Relaxed surfaces of GdCo (R-3m)

Miller indices refer to the conventional cell with roughly a = 3.9 Å, c = 21.2 Å. A slab's termination, or an adsorbate's site, needn't be the most stable one. Unless it was free, the lattice is the bulk crystal's, which may come from another functional.

A (0001) slab (4 Co and 4 Gd atoms), relaxed in r2SCAN:
8
Lattice="3.8938 0 0 -1.9469 3.3722 0 0 0 26.33" pbc="T T F"
Gd 0 2.248 7.748
Co 0 0 9.534
Co 1.947 1.124 9.649
Gd 0 2.248 11.544
Gd 1.947 1.124 14.786
Co 0 2.248 16.679
Co 0 0 16.798
Gd 1.947 1.124 18.581
